Relaxed point defects in BeCN2 (P-1)

Each is one defect in a periodic cell, named by the atoms that it adds and removes. Nearby atoms may have rearranged, and its site needn't be the most stable one. Unless it was free, the lattice is the bulk crystal's, which may come from another functional.

One Be vacancy (Be35C36N72), relaxed in r2SCAN:
143
Lattice="-5.1268 -6.9027 0.0084 -10.3308 0.0035 0.0028 2.2365 0.0297 -19.2893" pbc="T T T"
N -2.266 -5.134 -18.774
Be -9.295 -1.672 -18.658
Be -4.128 -1.535 -18.667
N -9.444 -5.15 -18.598
C -1.636 -1.606 -18.639
C -6.812 -1.542 -18.637
N -4.447 -5.083 -18.438
N -7.164 -4.576 -18.412
Be -11.035 -5.147 -18.133
N -7.932 -1.254 -18.039
N -2.735 -1.246 -18.044
N -0.419 -1.713 -17.905
N -5.588 -1.592 -17.908
C -3.228 -5.113 -17.837
C -8.275 -4.947 -17.838
Be -5.876 -5.018 -17.719
N -11.187 -5.125 -16.527
N -3.169 -5.123 -16.452
C -0.499 -1.769 -16.496
C -5.66 -1.706 -16.5
Be -8.152 -1.626 -16.548
Be -2.979 -1.571 -16.545
N -8.332 -5.093 -16.426
N -6.013 -5.507 -16.285
N -6.784 -1.973 -15.906
N -1.631 -1.979 -15.897
C -12.259 -5.106 -15.792
Be -9.805 -5.081 -15.777
N -9.61 -1.663 -15.772
N -4.443 -1.589 -15.777
C -7.124 -5.219 -15.68
Be -4.616 -5.213 -15.666
N -12.293 -5.09 -14.356
Be -7.004 -1.682 -14.403
C -9.678 -1.56 -14.356
Be -1.84 -1.645 -14.403
C -4.515 -1.527 -14.358
N -7.146 -5.097 -14.271
N -9.936 -5.031 -14.235
N -4.772 -4.862 -14.179
N -0.47 -1.337 -13.751
N -5.643 -1.348 -13.748
C -11.069 -5.083 -13.629
C -5.903 -5.033 -13.576
N -8.457 -1.657 -13.643
N -3.293 -1.607 -13.644
Be -8.574 -5.082 -13.484
Be -3.383 -5.017 -13.492
N -11.132 -5.121 -12.205
N -5.955 -5.12 -12.172
C -8.52 -1.739 -12.229
C -3.353 -1.706 -12.231
Be -5.847 -1.61 -12.231
Be -0.679 -1.588 -12.232
N -8.757 -5.159 -11.939
N -3.578 -5.195 -11.945
N -9.629 -1.893 -11.598
N -4.46 -1.883 -11.6
N -7.324 -1.693 -11.509
N -2.158 -1.652 -11.51
C -4.774 -5.16 -11.416
C -9.958 -5.137 -11.429
Be -12.467 -5.182 -11.298
Be -7.307 -5.174 -11.297
Be -9.794 -1.835 -10.069
Be -4.626 -1.828 -10.071
C -7.268 -1.742 -10.085
C -2.102 -1.708 -10.086
N -4.797 -5.183 -9.996
N -9.977 -5.129 -10.003
N -7.093 -5.178 -9.755
N -12.265 -5.181 -9.749
N -6.096 -1.769 -9.528
N -0.931 -1.745 -9.529
N -8.396 -1.737 -9.294
N -3.229 -1.703 -9.295
Be -3.398 -5.277 -9.2
C -5.919 -5.167 -9.193
C -11.09 -5.137 -9.188
Be -8.565 -5.144 -9.219
Be -5.921 -1.748 -7.987
Be -0.756 -1.727 -7.986
C -8.443 -1.703 -7.878
C -3.276 -1.675 -7.88
N -11.009 -5.09 -7.754
N -5.842 -5.123 -7.762
N -3.536 -5.332 -7.664
N -8.688 -5.102 -7.686
N -9.644 -1.727 -7.365
N -4.478 -1.718 -7.368
N -7.279 -1.671 -7.116
N -2.113 -1.628 -7.116
C -4.643 -5.183 -7.026
C -9.792 -5.09 -7.032
Be -12.486 -5.016 -7.019
Be -7.29 -5.046 -7.015
Be -4.704 -1.552 -5.832
Be -9.868 -1.513 -5.834
C -7.36 -1.559 -5.713
C -2.197 -1.54 -5.711
N -9.825 -5.106 -5.613
N -4.685 -5.12 -5.603
N -7.442 -5.034 -5.468
N -12.681 -4.727 -5.5
N -3.336 -1.36 -5.125
N -8.494 -1.33 -5.133
N -6.136 -1.685 -5.01
N -0.972 -1.628 -5.008
Be -11.292 -5.075 -4.883
C -8.587 -5.14 -4.881
C -3.461 -5.013 -4.885
Be -6.067 -5.163 -4.747
C -6.207 -1.858 -3.605
C -1.04 -1.846 -3.603
Be -8.709 -1.653 -3.639
Be -3.539 -1.739 -3.642
N -8.637 -5.283 -3.465
N -3.496 -5.181 -3.473
N -11.473 -5.561 -3.447
N -6.211 -5.257 -3.179
N -2.169 -2.101 -3.028
N -7.347 -2.044 -3.024
N -4.984 -1.851 -2.873
N -10.151 -1.79 -2.87
C -12.58 -5.335 -2.795
Be -10.098 -5.632 -2.743
C -7.426 -5.236 -2.709
Be -4.789 -5.211 -2.413
Be -2.378 -2.237 -1.499
Be -7.547 -2.045 -1.497
C -10.208 -1.91 -1.46
C -5.04 -1.927 -1.457
N -12.67 -5.233 -1.431
N -7.588 -5.151 -1.317
N -10.338 -5.65 -1.216
N -5.162 -5.189 -0.751
N -11.313 -2.132 -0.829
N -6.161 -2.046 -0.824
C -11.515 -5.36 -0.718
N -3.81 -1.884 -0.742
N -8.981 -1.782 -0.741
Be -9.081 -5.06 -0.583
C -6.48 -5.152 -0.491
